Relaxed crystal structures

LiAlP2S6 (C2/c), relaxed in r2SCAN+rVV10:
{"group": "C2/c", "cell": {"a": 6.762, "b": 10.318, "c": 11.772, "beta": 94.51}, "sites": [["Li", "4e", 0, 0.1514, 0.25], ["Al", "4e", 0, 0.5162, 0.25], ["P", "8f", 0.1501, 0.1625, 0.7194], ["S", "8f", 0.1509, 0.3305, 0.6283], ["S", "8f", 0.1562, 0.3456, 0.14], ["S", "8f", 0.1946, 0.0037, 0.6241]]}

Li3PS4 (Pmn21), relaxed in r2SCAN+rVV10:
{"group": "Pmn2_1", "cell": {"a": 7.676, "b": 6.547, "c": 6.157}, "sites": [["Li", "4b", 0.243, 0.3161, 0.988], ["Li", "2a", 0, 0.1481, 0.4771], ["P", "2a", 0, 0.818, 0.988], ["S", "4b", 0.219, 0.6713, 0.8783], ["S", "2a", 0, 0.1123, 0.876], ["S", "2a", 0, 0.8103, 0.3209]]}

Li3PS4 (Cmc21), relaxed in r2SCAN+rVV10:
{"group": "Cmc2_1", "cell": {"a": 8.854, "b": 8.639, "c": 8.191}, "sites": [["Li", "8b", 0.2342, 0.8648, 0.525], ["Li", "4a", 0, 0.1779, 0.2961], ["P", "4a", 0, 0.8391, 0.2608], ["S", "8b", 0.1916, 0.9734, 0.2613], ["S", "4a", 0, 0.6929, 0.0632], ["S", "4a", 0, 0.7099, 0.4698]]}

LiBePS4 (I-4), relaxed in r2SCAN+rVV10:
{"group": "I-4", "cell": {"a": 5.568, "c": 8.506}, "sites": [["P", "2a", 0, 0, 0], ["Be", "2c", 0, 0.5, 0.25], ["Li", "2d", 0, 0.5, 0.75], ["S", "8g", 0.2017, 0.2473, 0.1212]]}

LiMgPS4 (I-4), relaxed in r2SCAN+rVV10:
{"group": "I-4", "cell": {"a": 5.957, "c": 8.816}, "sites": [["P", "2a", 0, 0, 0], ["Mg", "2c", 0, 0.5, 0.25], ["Li", "2d", 0, 0.5, 0.75], ["S", "8g", 0.2127, 0.2067, 0.1177]]}

LiBePS4 (P-42c), relaxed in r2SCAN+rVV10:
{"group": "P-42c", "cell": {"a": 5.451, "c": 8.732}, "sites": [["Be", "2e", 0, 0, 0], ["Li", "2f", 0.5, 0.5, 0], ["P", "2b", 0.5, 0, 0.25], ["S", "8n", 0.2613, 0.2163, 0.127]]}

LiZnPS4 (P-42c), relaxed in r2SCAN+rVV10:
{"group": "P-42c", "cell": {"a": 5.677, "c": 8.96}, "sites": [["Zn", "2e", 0, 0, 0], ["Li", "2f", 0.5, 0.5, 0], ["P", "2b", 0.5, 0, 0.25], ["S", "8n", 0.2788, 0.2197, 0.1343]]}

LiBePS4 (P-42c), relaxed in r2SCAN+rVV10:
{"group": "P-42c", "cell": {"a": 5.534, "c": 9.278}, "sites": [["Be", "2a", 0, 0, 0.25], ["Li", "2f", 0.5, 0.5, 0], ["P", "2b", 0.5, 0, 0.25], ["S", "8n", 0.2595, 0.1982, 0.1313]]}

Li3PS4 (I-42m), relaxed in r2SCAN+rVV10:
{"group": "I-42m", "cell": {"a": 5.541, "c": 10.013}, "sites": [["P", "2a", 0, 0, 0], ["Li", "2b", 0, 0, 0.5], ["Li", "4d", 0, 0.5, 0.25], ["S", "8i", 0.2139, 0.2139, 0.118]]}

LiZnPS4 (P-421m), relaxed in r2SCAN+rVV10:
{"group": "P-42_1m", "cell": {"a": 5.6, "c": 9.295}, "sites": [["Zn", "2a", 0, 0, 0], ["Li", "2b", 0, 0, 0.5], ["P", "2c", 0, 0.5, 0.2528], ["S", "4e", 0.224, 0.724, 0.131], ["S", "4e", 0.2782, 0.7782, 0.6449]]}
